Relaxed structures from a DFT study of the reaction AsH3(g) → AsH2* + H* (dissociative adsorption; AsH2 goes to the In atom and H to the P atom) at two bonded surface atoms (bare In and bare P) on clean InP(110)

They can include metastable forms, forms that only their symmetry keeps from distorting, and reference structures, such as a clean host or a free molecule. Many lattices were held, and may come from another functional. Learned potentials proposed many of the starting structures, and made any amorphous part.

A slab (1 As, 15 H, 30 In and 30 P atoms), relaxed in r2SCAN+rVV10 with the first 24 atoms held:
76
Lattice="12.4857 0 0 0 11.7716 0 0 0 25" pbc="T T F"
H 0 1.01 6
H 4.162 1.01 6
H 8.324 1.01 6
H 0 6.896 6
H 4.162 6.896 6
H 8.324 6.896 6
H 2.081 3.589 6.261
H 6.243 3.589 6.261
H 10.405 3.589 6.261
H 2.081 9.475 6.261
H 6.243 9.475 6.261
H 10.405 9.475 6.261
In 0 0 7.429
In 4.162 0 7.429
In 8.324 0 7.429
P 2.081 4.414 7.429
P 6.243 4.414 7.429
P 10.405 4.414 7.429
In 0 5.886 7.429
In 4.162 5.886 7.429
In 8.324 5.886 7.429
P 2.081 10.3 7.429
P 6.243 10.3 7.429
P 10.405 10.3 7.429
P 0.001 1.389 9.533
P 4.163 1.393 9.53
P 8.329 1.391 9.531
In 2.08 2.867 9.483
In 6.247 2.865 9.478
In 10.409 2.867 9.482
P 0.004 7.274 9.534
P 4.164 7.27 9.534
P 8.328 7.277 9.534
In 2.086 8.749 9.479
In 6.242 8.746 9.478
In 10.411 8.751 9.481
P 2.087 4.301 11.599
P 6.253 4.3 11.594
P 10.409 4.303 11.599
In 0.007 5.784 11.581
In 4.171 5.78 11.582
In 8.329 5.791 11.583
P 2.089 10.19 11.593
P 6.25 10.187 11.596
P 10.411 10.187 11.598
In 0.006 11.671 11.579
In 4.172 11.675 11.575
In 8.329 11.672 11.575
P 0.022 1.396 13.659
P 4.171 1.401 13.656
P 8.331 1.386 13.661
In 10.42 2.857 13.747
P 0.012 7.271 13.67
P 4.171 7.263 13.652
P 8.335 7.274 13.676
In 2.098 8.741 13.735
In 6.243 8.739 13.739
In 2.098 2.889 13.768
In 6.254 2.875 13.754
In 10.42 8.746 13.75
In 0.021 5.379 15.336
In 8.337 5.371 15.33
In 4.166 11.284 15.309
In 8.333 11.271 15.323
In 12.484 11.284 15.32
In 4.189 5.502 15.47
P 6.26 4.134 15.971
P 10.423 4.136 15.973
P 2.105 4.155 15.986
P 2.083 10.042 15.958
P 6.24 10.031 15.967
P 10.413 10.031 15.98
As 4.348 7.159 17.81
H 3.753 8.531 17.965
H 5.69 7.428 18.432
H 3.707 6.523 19.019

A slab (1 As, 15 H, 30 In and 30 P atoms), relaxed in r2SCAN+rVV10 with the first 24 atoms held:
76
Lattice="12.4857 0 0 0 11.7716 0 0 0 25" pbc="T T F"
H 0 1.01 6
H 4.162 1.01 6
H 8.324 1.01 6
H 0 6.896 6
H 4.162 6.896 6
H 8.324 6.896 6
H 2.081 3.589 6.261
H 6.243 3.589 6.261
H 10.405 3.589 6.261
H 2.081 9.475 6.261
H 6.243 9.475 6.261
H 10.405 9.475 6.261
In 0 0 7.429
In 4.162 0 7.429
In 8.324 0 7.429
P 2.081 4.414 7.429
P 6.243 4.414 7.429
P 10.405 4.414 7.429
In 0 5.886 7.429
In 4.162 5.886 7.429
In 8.324 5.886 7.429
P 2.081 10.3 7.429
P 6.243 10.3 7.429
P 10.405 10.3 7.429
P 0.003 1.385 9.537
P 4.166 1.383 9.539
P 8.325 1.395 9.527
In 2.086 2.857 9.463
In 6.242 2.865 9.476
In 10.409 2.866 9.481
P 0.004 7.289 9.524
P 4.167 7.263 9.548
P 8.325 7.274 9.536
In 6.239 8.745 9.476
In 2.099 8.75 9.482
In 10.401 8.751 9.476
P 2.092 4.332 11.549
P 6.248 4.307 11.585
P 10.406 4.319 11.59
In -0.001 5.799 11.562
In 4.186 5.804 11.634
In 8.318 5.8 11.595
P 2.093 10.176 11.609
P 6.257 10.174 11.598
P 10.398 10.197 11.585
In 0.008 11.658 11.579
In 4.18 11.656 11.582
In 8.318 11.684 11.574
P 8.305 1.417 13.643
In 2.108 2.822 13.607
P 0.009 7.326 13.628
P -0.001 1.402 13.651
P 4.189 1.382 13.667
In 10.397 2.864 13.722
P 4.184 7.213 13.746
P 8.324 7.258 13.701
In 10.384 8.766 13.733
In 6.226 2.927 13.759
In 2.152 8.742 13.773
In 6.227 8.735 13.754
In 12.323 5.473 15.28
In 4.179 11.268 15.343
In 8.328 11.3 15.3
In 12.481 11.277 15.302
In 8.301 5.357 15.371
P 2.13 4.444 15.6
In 4.39 5.82 15.918
P 6.259 4.094 16.001
P 10.397 4.108 15.99
P 6.269 10.043 15.972
P 10.402 10.046 15.958
P 2.075 10.061 15.977
H 1.923 3.55 16.68
H 3.128 8.032 17.597
H 5.268 7.914 17.931
As 4.074 7.015 18.224

A slab (1 As, 15 H, 30 In and 30 P atoms), relaxed in r2SCAN+rVV10 with the first 24 atoms held:
76
Lattice="12.4857 0 0 0 11.7716 0 0 0 25" pbc="T T F"
H 0 1.01 6
H 4.162 1.01 6
H 8.324 1.01 6
H 0 6.896 6
H 4.162 6.896 6
H 8.324 6.896 6
H 2.081 3.589 6.261
H 6.243 3.589 6.261
H 10.405 3.589 6.261
H 2.081 9.475 6.261
H 6.243 9.475 6.261
H 10.405 9.475 6.261
In 0 0 7.429
In 4.162 0 7.429
In 8.324 0 7.429
P 2.081 4.414 7.429
P 6.243 4.414 7.429
P 10.405 4.414 7.429
In 0 5.886 7.429
In 4.162 5.886 7.429
In 8.324 5.886 7.429
P 2.081 10.3 7.429
P 6.243 10.3 7.429
P 10.405 10.3 7.429
P 0.001 1.39 9.533
P 4.161 1.394 9.53
P 8.328 1.391 9.531
In 2.079 2.869 9.485
In 6.245 2.863 9.477
In 10.408 2.867 9.481
P 0.003 7.274 9.535
P 4.162 7.27 9.533
P 8.327 7.277 9.533
In 2.084 8.75 9.48
In 6.24 8.746 9.476
In 10.41 8.752 9.481
P 2.087 4.302 11.603
P 6.252 4.298 11.594
P 10.41 4.303 11.598
In 0.008 5.785 11.582
In 4.172 5.781 11.582
In 8.327 5.787 11.578
P 2.085 10.192 11.594
P 6.246 10.192 11.589
P 10.409 10.191 11.597
In 0.004 11.676 11.58
In 4.165 11.679 11.576
In 8.326 11.675 11.576
P 4.171 7.268 13.648
P 0.021 1.4 13.662
P 4.169 1.404 13.659
P 8.331 1.388 13.662
In 10.419 2.861 13.748
P 0.01 7.275 13.67
P 8.332 7.273 13.668
In 2.096 8.743 13.737
In 6.243 8.742 13.729
In 10.414 8.747 13.744
In 2.097 2.894 13.777
In 6.253 2.878 13.757
In 0.019 5.388 15.339
In 8.336 5.375 15.328
In 4.166 11.285 15.307
In 8.335 11.27 15.321
In 12.482 11.282 15.317
In 4.191 5.513 15.471
P 6.259 4.139 15.972
P 10.422 4.141 15.974
P 2.105 4.17 15.992
P 2.083 10.043 15.959
P 6.242 10.031 15.958
P 10.413 10.025 15.977
As 4.406 7.18 17.799
H 3.759 8.526 17.981
H 5.759 7.505 18.369
H 3.837 6.516 19.028

A slab (1 As, 15 H, 30 In and 30 P atoms), relaxed in r2SCAN+rVV10 with the first 24 atoms held:
76
Lattice="12.4857 0 0 0 11.7716 0 0 0 25" pbc="T T F"
H 0 1.01 6
H 4.162 1.01 6
H 8.324 1.01 6
H 0 6.896 6
H 4.162 6.896 6
H 8.324 6.896 6
H 2.081 3.589 6.261
H 6.243 3.589 6.261
H 10.405 3.589 6.261
H 2.081 9.475 6.261
H 6.243 9.475 6.261
H 10.405 9.475 6.261
In 0 0 7.429
In 4.162 0 7.429
In 8.324 0 7.429
P 2.081 4.414 7.429
P 6.243 4.414 7.429
P 10.405 4.414 7.429
In 0 5.886 7.429
In 4.162 5.886 7.429
In 8.324 5.886 7.429
P 2.081 10.3 7.429
P 6.243 10.3 7.429
P 10.405 10.3 7.429
P -0.001 1.391 9.534
P 4.16 1.39 9.533
P 8.323 1.389 9.531
In 2.079 2.866 9.483
In 6.241 2.864 9.48
In 10.403 2.865 9.48
P 0.005 7.277 9.534
P 4.165 7.274 9.532
P 8.326 7.276 9.533
In 6.244 8.749 9.479
In 2.087 8.751 9.48
In 10.409 8.751 9.481
P 2.08 4.301 11.601
P 6.244 4.297 11.598
P 10.406 4.305 11.593
In 0.002 5.788 11.579
In 4.163 5.781 11.575
In 8.322 5.784 11.576
P 2.084 10.189 11.597
P 6.246 10.19 11.594
P 10.407 10.191 11.596
In 0.002 11.674 11.579
In 4.164 11.675 11.579
In 8.325 11.675 11.579
P 4.167 7.269 13.65
P 0.005 1.395 13.661
P 4.163 1.395 13.665
P 8.325 1.395 13.663
In 10.408 2.867 13.746
P 0.005 7.276 13.666
P 8.327 7.276 13.661
In 2.091 8.746 13.747
In 6.242 8.749 13.743
In 10.409 8.749 13.745
In 2.084 2.875 13.763
In 6.242 2.874 13.762
In 0.009 5.389 15.333
In 8.33 5.387 15.324
In 0.001 11.278 15.319
In 4.169 11.275 15.324
In 8.338 11.277 15.321
In 4.169 5.448 15.404
P 10.411 4.146 15.972
P 2.089 4.151 15.984
P 6.25 4.15 15.98
P 2.083 10.035 15.972
P 6.255 10.036 15.969
P 10.412 10.029 15.974
H 4.179 7.62 16.681
H 5.256 6.449 18.194
H 3.08 6.502 18.21
As 4.193 7.542 18.206

A slab (1 As, 15 H, 30 In and 30 P atoms), relaxed in r2SCAN+rVV10 with the first 24 atoms held:
76
Lattice="12.4857 0 0 0 11.7716 0 0 0 25" pbc="T T F"
H 0 1.01 6
H 4.162 1.01 6
H 8.324 1.01 6
H 0 6.896 6
H 4.162 6.896 6
H 8.324 6.896 6
H 2.081 3.589 6.261
H 6.243 3.589 6.261
H 10.405 3.589 6.261
H 2.081 9.475 6.261
H 6.243 9.475 6.261
H 10.405 9.475 6.261
In 0 0 7.429
In 4.162 0 7.429
In 8.324 0 7.429
P 2.081 4.414 7.429
P 6.243 4.414 7.429
P 10.405 4.414 7.429
In 0 5.886 7.429
In 4.162 5.886 7.429
In 8.324 5.886 7.429
P 2.081 10.3 7.429
P 6.243 10.3 7.429
P 10.405 10.3 7.429
P 4.16 1.393 9.53
P 8.324 1.39 9.533
P 12.484 1.389 9.533
In 2.077 2.866 9.48
In 6.244 2.866 9.481
In 10.405 2.867 9.482
P 0 7.277 9.533
P 4.16 7.272 9.536
P 8.323 7.277 9.531
In 6.24 8.748 9.477
In 2.082 8.75 9.481
In 10.404 8.75 9.48
P 2.078 4.306 11.592
P 6.239 4.305 11.597
P 10.402 4.313 11.593
In 0 5.792 11.582
In 4.16 5.79 11.591
In 8.316 5.794 11.581
P 2.082 10.188 11.597
P 6.239 10.182 11.596
P 10.399 10.183 11.598
In 4.165 11.676 11.574
In 8.317 11.67 11.578
In 12.481 11.664 11.573
P 12.474 1.386 13.649
P 4.157 1.404 13.651
P 8.316 1.404 13.651
In 2.064 2.863 13.738
In 10.402 2.87 13.739
P -0.001 7.273 13.677
P 4.153 7.267 13.677
P 8.317 7.278 13.671
In 6.234 2.883 13.758
In 6.23 8.747 13.752
In 10.405 8.748 13.754
In 2.081 8.751 13.752
In 8.304 5.387 15.334
In 12.47 5.372 15.331
In 4.163 11.294 15.312
In 8.334 11.291 15.31
In 12.476 11.281 15.32
In 4.133 5.429 15.413
P 2.056 4.113 15.963
P 6.227 4.147 15.985
P 10.386 4.138 15.973
P 10.401 10.035 15.976
P 2.081 10.056 15.969
P 6.248 10.058 15.962
H 4.707 7.966 17.14
H 2.74 6.984 17.152
H 4.433 6.053 18.192
As 3.755 7.422 18.196
